Relaxed surfaces of BaSrCdMoO6 (R-3)

Miller indices refer to the conventional cell with roughly a = 5.8 Å, c = 28.4 Å. A slab's termination, or an adsorbate's site, needn't be the most stable one. Unless it was free, the lattice is the bulk crystal's, which may come from another functional.

A (0001) slab (8 Ba, 8 Cd, 8 Mo, 48 O and 8 Sr atoms), relaxed in r2SCAN+rVV10:
80
Lattice="5.8591 0 0 0 10.1483 0 0 0 34.5347" pbc="T T F"
Cd 0.136 10.06 8.246
O 2.109 9.761 8.838
O 2.406 7.04 9.03
O 4.627 8.708 9.017
O 5.446 1.771 9.088
O 1.455 3.828 9.105
O 4.609 4.412 9.227
Sr 2.97 1.847 9.446
Sr 5.853 6.604 9.352
Mo 2.946 8.426 10.032
Mo 5.858 3.405 10.072
O 4.107 7.432 11.187
O 1.408 8.017 11.157
O 3.189 10.016 11.199
O 1.254 2.4 11.298
O 0.262 4.958 11.284
O 4.433 2.752 11.352
Ba 2.928 5.014 11.352
Ba 5.836 0.086 11.56
Cd 2.925 1.67 12.633
Cd 0.002 6.804 12.587
Ba 5.85 3.417 13.674
Ba 2.922 8.446 13.707
O 4.356 5.663 13.82
O 1.479 0.539 13.923
O 2.661 3.529 13.901
O 1.685 6.087 13.881
O 5.579 8.625 13.857
O 4.64 1.011 13.951
Mo 2.928 5.089 14.969
Mo 0.004 10.144 15.044
O 4.087 4.011 16.043
O 0.434 1.482 16.133
Sr 2.957 1.718 16.089
O 1.445 4.677 16.097
O 3.337 6.607 16.062
Sr 5.85 6.733 16.138
O 1.092 8.989 16.079
O 4.354 9.732 16.125
Cd 0.014 3.39 17.257
Cd 2.916 8.449 17.278
O 2.496 0.209 18.402
O 4.435 2.108 18.41
Sr 2.939 5.106 18.397
O 1.484 7.162 18.437
Sr 5.832 10.122 18.446
O 1.838 2.851 18.455
O 5.452 5.233 18.473
O 4.701 7.829 18.492
Mo 2.925 1.696 19.49
Mo 0.001 6.751 19.566
O 4.148 0.68 20.584
O 1.45 1.152 20.612
O 0.269 8.31 20.634
O 3.21 3.214 20.677
O 1.245 5.752 20.654
O 4.433 6.177 20.714
Ba 0.007 3.394 20.827
Ba 2.938 8.423 20.861
Cd 0.004 0.022 21.902
Cd 2.927 5.035 21.948
Ba 2.953 1.605 22.975
Ba 0.001 6.826 23.183
O 4.356 9.088 23.183
O 1.676 9.44 23.237
O 5.599 1.823 23.335
O 4.681 4.408 23.347
O 2.667 6.882 23.251
O 1.522 3.823 23.378
Mo 5.843 3.414 24.503
Mo 2.931 8.435 24.462
Sr 5.818 9.993 25.088
Sr 2.936 5.235 25.183
O 4.18 7.427 25.308
O 1.475 8.012 25.429
O 3.343 10.069 25.447
O 4.162 3.132 25.518
O 0.524 4.8 25.505
O 0.821 2.079 25.697
Cd 2.794 1.78 26.289

A (11-26) slab (10 Ba, 10 Cd, 10 Mo, 60 O and 10 Sr atoms), relaxed in r2SCAN+rVV10:
100
Lattice="10.1483 0 0 3.3828 11.0488 0 0 0 29.7664" pbc="T T F"
O 8.62 3.049 7.368
O 7.778 5.295 8.647
Mo 8.56 3.681 8.95
Sr 5.349 4.916 9.325
O 6.041 7.382 9.535
Ba 6.914 10.019 9.534
O 4.418 1.459 9.638
O 10.073 4.482 9.724
O 9.097 1.944 9.828
Cd 0.089 0.21 10.02
O 7.008 3.345 10.013
Cd 1.842 5.309 10.049
O 3.445 6.756 10.168
O 9.169 9.139 10.331
O 3.347 3.82 10.46
O 4.359 9.343 10.459
Ba 6.792 0.859 10.635
O 1.89 1.276 10.555
Sr 8.332 6.784 10.618
Mo 4.941 7.595 11.004
Mo 3.518 2.037 11.124
O 5.615 5.812 11.63
Sr 10.269 3.007 11.912
O 6.485 8.406 11.885
Ba 11.762 8.492 11.881
O 3.926 0.319 12.002
O 12.659 11.03 12.04
O 5.072 2.619 12.094
O 11.349 5.62 12.133
Cd 6.828 3.945 12.27
Cd 8.469 9.507 12.409
O 8.681 5.141 12.553
O 2.442 2.563 12.749
O 4.027 7.701 12.697
Sr 3.551 4.893 12.995
O 9.508 7.579 12.951
Ba 5.068 10.533 13.033
O 10.22 10.763 13.044
O 8.087 2.191 13.051
Mo 10.129 5.892 13.623
Mo 8.455 0.472 13.73
Sr 5.117 1.379 14.232
Ba 6.739 6.972 14.165
O 10.502 4.165 14.3
O 10.099 1.088 14.439
O 6.036 4.038 14.428
O 12.364 9.763 14.394
O 11.607 6.757 14.456
O 7.836 9.713 14.59
Cd 1.691 2.417 14.883
Cd 3.383 7.942 14.883
O 9.078 6.171 15.177
O 7.495 0.797 15.338
O 3.432 3.747 15.328
O 5.307 9.126 15.31
O 4.55 6.121 15.373
O 3.029 0.669 15.466
Sr 8.415 3.455 15.535
Ba 10.174 8.911 15.601
Mo 5.076 4.362 16.037
Mo 6.785 9.991 16.144
O 5.444 2.644 16.715
O 6.694 5.121 16.723
Ba 1.697 5.351 16.733
O 7.406 8.304 16.815
Sr 13.363 10.99 16.771
O 0.94 2.272 17.017
O 2.739 8.182 17.069
O 8.233 10.742 17.213
Cd 8.445 6.377 17.357
Cd 6.703 0.89 17.496
O 5.565 10.264 17.634
O 8.459 2.216 17.672
O 4.255 4.854 17.726
O 9.605 4.515 17.765
Sr 3.262 1.828 17.854
Ba 5.152 7.391 17.885
O 10.429 7.478 17.882
O 11.299 10.072 18.136
Mo 10.013 2.798 18.643
Mo 11.973 8.289 18.762
Ba 6.739 3.975 19.132
Sr 8.582 9.1 19.148
O 1.493 3.559 19.211
O 10.184 1.015 19.307
O 2.407 6.541 19.308
O 7.745 6.745 19.435
O 3.321 9.128 19.599
Cd 3.294 4.624 19.746
Cd 4.924 10.574 19.717
O 6.523 1.49 19.753
O 4.434 2.891 19.938
O 3.458 0.353 20.042
O 9.113 3.375 20.128
Ba 10 5.864 20.233
O 10.873 8.502 20.231
Sr 11.565 10.967 20.441
Mo 4.971 1.154 20.817
O 9.136 10.589 21.12
O 4.911 1.786 22.399

A (01-18) slab (8 Ba, 8 Cd, 8 Mo, 48 O and 8 Sr atoms), relaxed in r2SCAN+rVV10 with the first 32 atoms held:
80
Lattice="5.8591 0 0 0 16.4571 0 0 0 27.6279" pbc="T T F"
Sr 2.93 9.808 12.346
O 5.454 9.978 12.28
Mo 0 11.846 12.319
O 0.259 13.749 12.348
Ba 2.93 1.596 12.371
O 5.6 1.785 12.392
Mo 0 3.688 12.421
Sr 2.93 5.727 12.394
Cd 0 7.767 12.37
Ba 2.93 13.938 12.369
Cd 0 15.996 12.37
O 0.405 5.556 12.459
O 4.388 12.024 13.542
O 4.346 3.977 13.552
O 1.821 7.962 13.676
O 1.211 11.655 13.797
O 1.718 16.164 13.83
O 1.109 3.401 13.951
O 4.443 7.385 14.076
O 4.4 15.795 14.086
Sr 0 5.636 15.234
O 2.525 5.806 15.169
Mo 2.93 7.674 15.207
O 3.189 9.577 15.236
O 3.334 1.384 15.348
Sr 0 1.555 15.282
Cd 2.93 3.595 15.258
Ba 0 9.766 15.257
Cd 2.93 11.824 15.258
Ba 0 13.882 15.259
O 2.67 14.07 15.28
Mo 2.93 15.973 15.309
O 1.648 8.161 8.222
O 1.531 16.132 8.186
O 4.364 15.742 8.301
O 4.472 7.777 8.404
Mo 2.904 15.98 9.288
O 3.125 1.521 9.446
O 2.706 5.841 9.397
Mo 2.953 7.83 9.36
O 2.586 13.998 9.532
Ba 5.831 1.414 9.577
Cd 2.949 3.694 9.564
Ba 0.031 5.969 9.596
Cd 2.989 11.892 9.575
Sr 5.823 9.6 9.699
O 3.311 9.781 9.708
Sr 0.048 14.288 9.693
O 4.914 12.123 10.65
O 1.497 7.98 10.778
O 1.539 16.137 10.799
O 4.699 3.878 10.864
O 4.226 15.871 10.889
O 4.125 7.522 11.029
O 1.455 3.501 11.154
O 1.55 11.554 11.209
O 1.38 16.266 16.419
O 1.474 7.861 16.474
O 4.664 3.841 16.599
O 4.563 11.948 16.739
O 1.433 3.382 16.85
O 4.09 7.484 16.764
O 1.391 11.682 16.829
O 3.875 15.696 16.978
O 5.478 1.582 17.92
Sr 2.966 1.762 17.929
Sr 2.881 13.531 17.935
Ba 2.898 5.393 18.032
Cd 5.84 7.668 18.064
Ba 2.958 9.948 18.051
O 0.344 13.821 18.096
Cd 5.8 15.928 18.053
O 0.224 5.521 18.231
O 5.664 9.841 18.182
Mo 5.835 3.533 18.268
Mo 0.026 11.839 18.34
O 4.317 3.585 19.224
O 4.425 12.077 19.327
O 1.282 3.202 19.406
O 1.399 11.687 19.442

A (11-20) slab (8 Ba, 8 Cd, 8 Mo, 48 O and 8 Sr atoms), relaxed in r2SCAN+rVV10 with the first 32 atoms held:
80
Lattice="9.9594 0 0 -3.4469 9.545 0 0 0 27.6158" pbc="T T F"
O 5.006 3.417 11.938
O -1.604 8.26 12.084
Cd 0 0 12.343
Sr 3.331 1.203 12.343
Mo 6.55 2.365 12.343
Ba -0.046 3.58 12.343
Cd 3.256 4.772 12.343
Ba 6.559 5.965 12.343
Mo -0.037 7.18 12.343
Sr 3.181 8.342 12.343
O 8.117 1.285 12.602
O 1.507 6.128 12.748
O 0.617 8.593 13.452
O 7.251 3.681 13.555
O 2.578 3.161 13.759
O -0.891 6.287 13.814
O 5.68 8.031 13.802
O 5.658 1.611 13.857
O 0.985 1.092 14.061
O 4.172 5.724 14.164
O 3.282 8.19 14.868
O 0.119 3.488 15.013
Cd 4.98 0 15.273
Ba 8.282 1.193 15.273
Mo 1.686 2.407 15.273
Sr 4.905 3.569 15.273
Cd -1.723 4.772 15.273
Sr 1.608 5.976 15.273
Mo 4.826 7.138 15.273
Ba -1.77 8.352 15.273
O 6.393 6.057 15.532
O 3.23 1.355 15.677
O 2.735 3.159 8.109
O 5.8 8.004 8.088
O 0.772 1.197 8.256
O 3.861 5.914 8.373
O 0.104 3.722 9.124
O 3.292 8.459 9.148
Mo 1.573 2.472 9.231
Mo 4.741 7.216 9.253
Cd 4.931 0.027 9.508
Ba 8.396 1.083 9.489
Cd 8.172 4.77 9.488
Ba -1.939 8.517 9.484
Sr 4.646 3.872 9.555
O 6.332 5.826 9.616
Sr 1.714 5.843 9.664
O 3.174 1.125 9.76
O 2.306 3.704 10.659
O 5.567 8.376 10.687
O 7.396 3.166 10.785
O 0.835 7.882 10.782
O 0.789 1.491 10.857
O 3.946 6.327 10.939
O -0.75 5.863 11.105
O 5.867 0.938 11.27
O 2.369 3.835 16.346
O 5.54 8.455 16.511
O 0.843 7.991 16.676
O 0.84 1.607 16.83
O 7.447 3.281 16.759
O 3.954 6.436 16.834
O -0.777 5.942 16.929
O 5.93 1.069 16.957
O 5.062 3.647 17.856
O -1.543 8.492 18
Sr 3.075 8.474 17.952
Cd 0.064 0.003 18.128
Sr 3.59 0.9 18.061
Ba -0.16 3.69 18.127
Cd 3.305 4.746 18.108
Ba 6.728 5.801 18.132
Mo 6.663 2.301 18.385
Mo 0.048 7.101 18.363
O 8.132 1.051 18.492
O 1.497 5.859 18.467
O 0.928 8.403 19.242
O 7.464 3.575 19.36
O 5.501 1.614 19.506
O -1.011 6.313 19.528

A (01-12) slab (6 Ba, 6 Cd, 6 Mo, 36 O and 6 Sr atoms), relaxed in r2SCAN+rVV10 with the first 22 atoms held:
60
Lattice="5.8591 0 0 0 9.9594 0 0 0 30.1175" pbc="T T F"
Cd 2.93 1.533 12.672
Cd 0 6.513 12.672
O 4.75 2.449 13.624
O 1.718 7.497 13.764
Ba 2.93 4.836 13.865
Sr 0 9.844 13.876
O 0.259 4.67 13.957
O 3.334 9.743 14.028
O 4.4 7.345 14.187
O 1.514 2.211 14.284
Mo 0 3.103 15.038
Mo 2.93 8.199 15.08
O 1.416 9.091 15.834
O 4.388 3.957 15.931
O 5.454 1.559 16.09
Sr 2.93 1.458 16.242
O 2.67 6.632 16.16
Ba 0 6.466 16.252
O 1.211 3.805 16.353
O 4.038 8.853 16.493
Cd 2.93 4.789 17.445
Cd 0 9.769 17.445
Cd 5.662 3.326 8.329
O 3.697 3.592 8.871
O 1.258 4.567 9.068
Ba 0.028 6.779 9.15
O 4.556 9.369 9.075
O 3.303 6.36 9.237
Sr 2.849 1.349 9.449
O 0.42 1.6 9.355
O 1.412 9.075 9.405
Mo 2.888 4.864 10.167
Mo 5.833 9.879 10.243
O 4.477 0.882 11.242
O 4.463 5.144 11.238
O 2.525 3.265 11.267
O 1.729 5.808 11.326
O 5.562 8.282 11.347
Ba 2.903 8.241 11.452
Sr 0.072 3.074 11.572
O 1.231 0.522 11.698
O 1.694 1.034 18.395
Ba 0.01 3.169 18.544
O 4.53 5.815 18.558
Sr 2.908 8.063 18.67
O 0.369 8.03 18.77
O 1.363 5.576 18.872
O 4.341 0.493 19.012
O 3.29 3.023 18.958
Mo 2.885 1.348 19.889
Mo 5.825 6.513 19.895
O 4.376 7.425 20.618
O 2.233 9.779 20.591
O 1.665 2.465 20.927
O 5.472 4.828 20.906
Ba 2.854 4.958 20.883
Sr 5.691 9.508 20.886
O 1.14 7.021 21.16
O 4.225 1.545 21.399
Cd 5.665 2.946 21.796

A (01-15) slab (12 Ba, 12 Cd, 12 Mo, 72 O and 12 Sr atoms), relaxed in r2SCAN+rVV10 with the first 46 atoms held:
120
Lattice="11.7183 0 0 2.9296 12.6201 0 0 0 27.099" pbc="T T F"
O 1.514 4.628 11.531
O 7.373 4.628 11.531
Cd 5.859 9.22 11.666
Cd 11.718 9.22 11.666
O 1.416 1.191 11.802
O 7.275 1.191 11.802
Ba 2.93 7.216 12.136
Ba 8.789 7.216 12.136
O 6.118 7.028 12.159
O 11.977 7.028 12.159
O 4.038 0.721 12.322
O 9.897 0.721 12.322
Mo 5.859 5.169 12.566
Mo 11.718 5.169 12.566
O 5.454 3.341 12.956
O 11.313 3.341 12.956
O 7.577 9.718 13.049
O 13.436 9.718 13.049
Sr 2.93 3.191 13.059
Sr 8.789 3.191 13.059
O 4.4 9.417 13.383
O 10.259 9.417 13.383
Cd 5.859 1.21 13.549
Cd 11.718 1.21 13.549
O 4.388 5.622 13.716
O 10.248 5.622 13.716
O 7.071 5.321 14.049
O 12.93 5.321 14.049
Sr 5.859 11.849 14.04
Sr 11.718 11.849 14.04
O 3.334 11.698 14.143
O 9.194 11.698 14.143
Mo 2.93 9.871 14.533
Mo 8.789 9.871 14.533
O 1.821 1.698 14.777
O 7.68 1.698 14.777
O 2.67 8.011 14.94
O 8.529 8.011 14.94
Ba 5.859 7.823 14.963
Ba 11.718 7.823 14.963
O 4.443 1.228 15.297
O 10.302 1.228 15.297
Cd 2.93 5.82 15.433
Cd 8.789 5.82 15.433
O 7.275 10.411 15.568
O 13.134 10.411 15.568
O 3.523 9.482 7.6
O 9.374 9.529 7.64
O 7.108 8.064 7.965
O 12.915 8.121 7.96
Cd 1.704 2.05 8.268
Ba 5.781 10.494 8.521
Ba 11.62 10.551 8.534
O 0.989 3.927 8.65
O 6.551 4.313 8.749
Mo 2.777 8.421 8.793
Mo 8.689 8.365 8.772
O 9.195 6.582 8.851
O 3.131 6.608 9.022
O 1.768 0.211 9.132
Sr 5.685 6.423 9.27
Sr 11.633 6.39 9.275
O 7.562 0.267 9.355
Cd 8.486 4.507 9.529
O 10.289 0.309 9.645
O 4.396 0.008 9.718
Cd 2.837 4.512 9.756
O 4.427 8.703 9.976
O 10.336 8.653 9.974
O 3.3 2.374 10.18
Sr 5.91 2.581 10.211
O 7.743 9.123 10.194
O 13.558 9.243 10.154
O 9.057 2.549 10.4
Mo 8.78 0.684 10.63
Sr 11.481 2.62 10.557
Mo 3.025 0.563 10.782
O 10.569 5.033 11.022
O 4.632 5.048 11.071
O 5.506 11.384 11.204
O 11.547 11.364 11.188
Ba 8.942 11.293 11.286
Ba 2.865 11.417 11.263
Ba 11.784 3.623 15.835
Ba 5.705 3.746 15.813
O 3.1 3.675 15.911
O 9.143 3.656 15.895
O 10.015 9.992 16.029
O 4.079 10.007 16.077
Mo 8.693 1.856 16.316
Mo 2.938 1.735 16.469
Sr 3.165 12.419 16.542
O 5.589 12.49 16.699
O 8.418 0.045 16.919
O 12.805 5.802 16.943
O 6.906 5.917 16.906
Sr 8.738 12.458 16.887
O 10.219 6.338 17.125
O 4.311 6.386 17.125
Cd 11.81 10.526 17.344
O 7.323 2.413 17.381
O 1.429 2.111 17.454
Cd 6.16 10.533 17.57
O 4.157 2.154 17.743
Sr 3.017 8.644 17.82
Sr 8.958 8.618 17.827
O 9.952 2.209 17.968
O 11.509 8.433 18.086
O 5.454 8.457 18.247
Mo 11.867 6.62 18.307
Mo 5.96 6.674 18.328
O 8.095 10.728 18.351
O 13.657 11.113 18.45
Ba 3.026 4.489 18.563
Ba 8.867 4.544 18.579
Cd 10.014 0.37 18.831
O 1.731 6.92 19.137
O 7.539 6.976 19.137
O 5.273 5.51 19.459
O 11.125 5.557 19.501

A (10-11) slab (12 Ba, 12 Cd, 12 Mo, 72 O and 12 Sr atoms), relaxed in r2SCAN+rVV10 with the first 54 atoms held:
120
Lattice="9.9594 0 0 3.4469 11.1998 0 0 0 30.7802" pbc="T T F"
Ba 10.006 3.051 12.269
Ba 11.729 8.651 12.269
O 8.975 0.032 12.432
O 10.698 5.632 12.432
O 4.302 0.581 12.529
O 6.025 6.181 12.529
Cd 6.703 4.067 12.893
Cd 8.427 9.667 12.893
O 7.381 1.954 13.257
O 9.105 7.553 13.257
O 2.708 2.503 13.355
O 4.431 8.103 13.355
Ba 3.4 5.084 13.517
Ba 5.124 10.684 13.517
O 8.452 5.011 13.947
O 10.176 10.61 13.947
Mo 8.273 0.519 14.153
Mo 9.997 6.119 14.153
O 9.84 1.576 14.497
O 11.564 7.175 14.497
Sr 5.055 1.509 14.761
Sr 6.778 7.109 14.761
O 5.787 3.926 14.943
O 10.851 4.588 14.939
O 7.51 9.526 14.943
O 12.574 10.188 14.939
Cd 1.723 2.535 15.39
Cd 3.447 8.135 15.39
O 2.556 0.481 15.841
O 7.619 1.144 15.837
O 4.279 6.081 15.841
O 9.343 6.744 15.837
Sr 8.352 3.56 16.019
Sr 10.075 9.16 16.019
O 3.566 3.494 16.283
O 5.29 9.094 16.283
Mo 5.133 4.551 16.627
Mo 6.857 10.15 16.627
O 4.954 0.059 16.833
O 6.677 5.659 16.833
Ba 1.77 5.586 17.263
Ba 3.493 11.186 17.263
O 10.698 2.567 17.426
O 12.422 8.166 17.426
O 6.025 3.116 17.523
O 7.749 8.716 17.523
Cd 6.703 1.002 17.887
Cd 8.427 6.602 17.887
O 9.105 4.488 18.251
O 4.431 5.038 18.348
O 10.828 10.088 18.251
O 6.155 10.638 18.348
Ba 3.4 2.019 18.511
Ba 5.124 7.619 18.511
O 10.703 8.727 7.611
O 9.415 3.672 8
Cd 7.45 6.872 8.21
Ba 3.41 8.335 8.317
O 7.041 4.921 8.374
Ba 1.549 2.136 8.547
O 8.169 8.749 8.526
O 3.099 5.855 8.598
O 4.675 10.87 8.579
O 6.674 2.406 8.921
Mo 8.095 3.433 9.157
Mo 9.993 8.876 9.204
Sr 4.876 4.717 9.692
O 11.501 9.802 9.798
O 5.879 7.143 9.937
Sr 6.632 10.216 9.914
O 4.017 1.401 9.967
O 9.075 2.035 10.015
O 10.221 7.29 10.033
Cd 1.795 5.599 10.236
Cd 13.312 11.149 10.292
O 9.115 9.908 10.608
O 2.391 3.497 10.778
O 8.042 4.305 10.813
O 4.166 9.086 10.893
Sr 6.496 0.996 11.016
O 1.809 0.95 11.328
Sr 8.156 6.659 11.316
O 3.593 6.51 11.354
Mo 3.377 2.023 11.591
Mo 5.068 7.637 11.626
O 4.913 3.2 11.793
O 6.63 8.748 11.959
O 10.224 7.521 18.821
O 8.493 1.87 18.988
Mo 10.029 3.046 19.189
Mo 11.786 8.632 19.154
O 3.301 9.76 19.427
O 1.638 4.12 19.452
Sr 8.698 9.61 19.464
Sr 6.91 4.073 19.764
O 2.728 7.183 19.888
O 5.364 0.765 19.968
O 1.055 1.573 20.003
O 7.738 6.362 20.172
Cd 3.541 5.12 20.488
Cd 5.099 10.67 20.545
O 6.632 8.979 20.748
O 4.332 3.035 20.765
O 9.39 3.669 20.813
O 10.975 9.127 20.843
Sr 10.221 6.053 20.867
O 5.353 6.467 20.982
Sr 8.531 0.353 21.088
Mo 5.312 1.636 21.623
Mo 6.86 7.393 21.576
O 6.732 2.663 21.86
Ba 1.898 2.934 22.233
O 2.219 5.4 22.201
O 3.795 10.414 22.183
O 8.684 7.521 22.254
O 6.366 0.149 22.406
Ba 3.484 7.935 22.463
Cd 9.403 9.398 22.571
O 3.992 1.398 22.78
O 6.151 7.542 23.169

A (0001) slab (8 Ba, 8 Cd, 8 Mo, 48 O and 8 Sr atoms), relaxed in r2SCAN+rVV10 with the first 42 atoms held:
80
Lattice="5.8591 0 0 0 10.1483 0 0 0 34.5347" pbc="T T F"
Cd 2.93 1.691 12.584
Cd 0 6.766 12.584
Sr 0 3.383 13.725
Sr 2.93 8.457 13.725
O 1.514 0.406 13.769
O 4.75 1.108 13.769
O 2.525 3.56 13.769
O 4.443 5.481 13.769
O 1.821 6.182 13.769
O 5.454 8.634 13.769
Mo 0 0 14.864
Mo 2.93 5.074 14.864
O 0.259 1.549 15.97
O 4.141 4.075 15.97
O 1.459 4.524 15.97
O 3.189 6.623 15.97
O 1.211 9.15 15.97
O 4.388 9.599 15.97
Ba 2.93 1.691 16.095
Ba 0 6.766 16.095
Cd 0 3.383 17.267
Cd 2.93 8.457 17.267
Ba 0 0 18.44
Ba 2.93 5.074 18.44
O 2.67 0.143 18.564
O 4.4 2.241 18.564
O 1.718 2.69 18.564
O 5.6 5.217 18.564
O 1.471 7.315 18.564
O 4.648 7.764 18.564
Mo 2.93 1.691 19.671
Mo 0 6.766 19.671
O 4.038 0.584 20.766
O 1.416 1.285 20.766
O 3.334 3.205 20.766
Sr 0 3.383 20.809
O 1.109 5.658 20.766
O 4.346 6.359 20.766
O 0.405 8.279 20.766
Sr 2.93 8.457 20.809
Cd 0 0 21.951
Cd 2.93 5.074 21.951
Cd 0.174 9.99 8.41
O 2.141 9.501 8.783
Ba 0.058 6.511 9.143
O 5.581 1.734 9.184
O 1.444 3.923 9.215
O 4.622 8.724 9.221
Ba 2.986 1.821 9.273
O 4.582 4.282 9.315
O 2.656 6.807 9.31
Mo 0.037 3.391 10.233
Mo 2.942 8.364 10.199
O 1.288 8.181 11.126
O 3.301 9.998 11.262
O 1.157 2.265 11.372
O 0.398 4.929 11.376
Sr 2.98 5.006 11.365
O 4.416 2.879 11.469
O 3.95 7.381 11.492
Sr 5.765 0.098 11.606
Sr 3.024 1.594 22.929
O 4.839 4.459 23.043
O 4.373 8.961 23.066
Sr 5.809 6.834 23.17
O 2.531 6.911 23.159
O 1.772 9.575 23.163
O 5.488 1.842 23.272
O 1.642 3.659 23.409
Mo 5.847 3.476 24.336
Mo 2.893 8.448 24.301
O 0.274 5.032 25.225
O 4.207 7.558 25.22
O 4.166 3.116 25.314
O 1.486 7.917 25.32
Ba 5.803 10.019 25.261
Ba 2.871 5.329 25.392
O 3.207 10.106 25.351
O 0.788 2.339 25.752
Cd 2.755 1.85 26.124

A (11-20) slab (8 Ba, 8 Cd, 8 Mo, 48 O and 8 Sr atoms), relaxed in r2SCAN+rVV10 with the first 32 atoms held:
80
Lattice="9.9594 0 0 -3.4469 9.545 0 0 0 27.5301" pbc="T T F"
O 3.282 8.19 11.895
O 0.119 3.488 12.041
Cd 4.98 0 12.3
Ba 8.282 1.193 12.3
Mo 1.686 2.407 12.3
Sr 4.905 3.569 12.3
Cd -1.723 4.772 12.3
Sr 1.608 5.976 12.3
Mo 4.826 7.138 12.3
Ba -1.77 8.352 12.3
O 6.393 6.057 12.559
O 3.23 1.355 12.705
O 2.34 3.821 13.409
O 5.528 8.453 13.512
O 0.855 7.934 13.716
O 0.832 1.514 13.771
O 7.404 3.258 13.759
O 3.934 6.384 13.814
O -0.739 5.864 14.018
O 5.896 0.952 14.121
O 5.006 3.417 14.825
O -1.604 8.26 14.971
Cd 0 0 15.23
Sr 3.331 1.203 15.23
Mo 6.55 2.365 15.23
Ba -0.046 3.58 15.23
Cd 3.256 4.772 15.23
Ba 6.559 5.965 15.23
Mo -0.037 7.18 15.23
Sr 3.181 8.342 15.23
O 8.117 1.285 15.489
O 1.507 6.128 15.635
O -0.643 6.383 7.907
O 7.457 3.326 8.055
O 5.767 1.003 8.373
O 4.183 6.524 8.391
Ba 6.406 5.819 9.002
O 4.996 3.437 9.24
O -1.478 8.608 9.202
Mo 6.515 2.392 9.251
Ba -0.252 3.511 9.418
Cd 3.219 4.966 9.392
Mo -0.228 7.105 9.436
Sr 3.34 8.497 9.407
Cd -3.406 9.484 9.437
O 8.26 1.125 9.552
Sr 3.57 1.182 9.609
O 1.166 5.877 9.796
O 0.899 8.451 10.138
O 7.396 3.552 10.645
O 2.51 3.19 10.713
O -1.254 6.336 10.713
O 5.707 7.947 10.795
O 5.749 1.531 10.981
O 0.993 1.097 11.088
O 4.068 5.7 11.341
O 0.721 8.617 16.19
O 7.243 3.676 16.442
O 2.487 3.241 16.549
O -0.918 6.371 16.735
O 5.726 1.583 16.817
O 6.043 7.981 16.817
O 0.84 1.22 16.885
O 3.89 5.866 17.392
O 3.623 8.441 17.735
Sr 4.666 3.591 17.921
O -0.024 3.648 17.978
Ba 8.488 1.262 18.112
Cd 8.195 4.834 18.093
Sr 1.449 5.82 18.123
Mo 5.017 7.212 18.095
Cd 1.571 9.352 18.138
O 3.24 1.336 18.29
Mo 1.721 2.38 18.279
O 6.267 5.71 18.328
Ba -1.617 8.499 18.528
O 0.606 7.793 19.139
O 2.469 3.77 19.157
O 0.779 1.446 19.475
O 5.432 7.935 19.623

A (11-26) slab (10 Ba, 10 Cd, 10 Mo, 60 O and 10 Sr atoms), relaxed in r2SCAN+rVV10 with the first 50 atoms held:
100
Lattice="10.1483 0 0 3.3828 11.0488 0 0 0 30.1321" pbc="T T F"
O 10.005 9.986 12.114
O 2.69 1.916 12.243
O 8.279 4.479 12.297
O 4.49 7.291 12.271
Cd 8.457 0.174 12.582
Cd 10.148 5.699 12.582
O 5.658 4.106 12.894
O 12.017 6.918 12.867
O 7.458 9.481 12.922
O 10.291 1.411 13.05
O 12.981 9.35 13.131
Ba 5.074 1.168 13.204
O 1.285 3.943 13.154
Sr 6.766 6.667 13.188
Mo 3.383 7.632 13.791
Mo 1.691 2.212 13.857
Ba 10.148 8.676 14.444
O 2.241 0.494 14.517
Sr 8.457 3.177 14.461
O 3.789 5.901 14.494
O 4.931 8.432 14.598
O 7.764 0.363 14.727
O 3.205 2.926 14.781
O 9.564 5.738 14.754
Cd 5.074 4.145 15.066
Cd 6.766 9.669 15.066
O 10.732 2.552 15.378
O 6.943 5.364 15.351
O 12.532 7.927 15.405
O 8.6 10.906 15.534
O 6.359 2.39 15.638
O 7.907 7.796 15.615
Sr 1.691 5.113 15.672
Ba 3.383 10.663 15.688
Mo 6.766 0.659 16.341
Mo 8.457 6.078 16.275
Sr 3.383 1.623 16.944
Ba 5.074 7.122 16.928
O 8.863 4.347 16.978
O 10.698 9.989 17.001
O 10.005 6.879 17.082
O 4.49 4.184 17.238
O 6.073 9.858 17.21
O 8.279 1.372 17.265
Cd 10.148 2.592 17.55
Cd 11.84 8.116 17.55
O 1.869 3.811 17.835
O 5.658 0.999 17.861
O 7.458 6.374 17.889
O 3.526 9.353 18.018
O 3.628 10.089 7.453
O 9.373 1.259 8.52
Mo 3.516 10.825 8.985
Ba 6.915 0.923 9.461
O 1.628 0.641 9.678
O 7.763 3.65 9.78
O 9.558 8.672 9.825
Sr 8.634 6.268 9.871
O 3.853 8.991 9.873
Cd 5.147 7.365 10.102
Cd 3.475 1.643 10.192
O 6.971 8.481 10.447
O 12.272 10.685 10.358
O 5.121 3.029 10.486
O 10.789 5.389 10.465
Ba 10.15 2.921 10.702
O 6.275 5.621 10.725
O 8.074 10.987 10.653
Sr 11.782 8.3 10.839
Mo 8.482 9.21 11.235
Mo 6.727 3.818 11.289
O 7.266 2.046 11.885
Ba 5.123 10.182 12.029
Sr 3.383 4.775 12.132
O 8.884 7.466 12.089
O 1.264 0.824 18.043
Sr 6.765 3.515 18
Ba 8.408 9.157 18.103
O 2.882 6.244 18.247
Mo 3.421 4.472 18.843
Mo 5.049 10.128 18.897
Sr 11.897 11.039 19.293
O 3.873 2.669 19.407
Ba 10.147 5.369 19.43
O 5.457 8.352 19.479
O 5.028 5.261 19.646
O 9.507 2.901 19.667
O 6.56 10.858 19.685
O 11.408 8.654 19.774
Cd 6.673 6.647 19.94
Cd 5.001 0.925 20.03
Sr 1.514 2.022 20.261
O 9.678 10.348 20.259
O 3.974 10.667 20.307
O 2.385 4.64 20.352
O 8.52 7.649 20.454
Ba 3.234 7.367 20.671
Mo 10.015 8.514 21.147
O 10.923 7.031 21.612
O 9.903 9.25 22.679
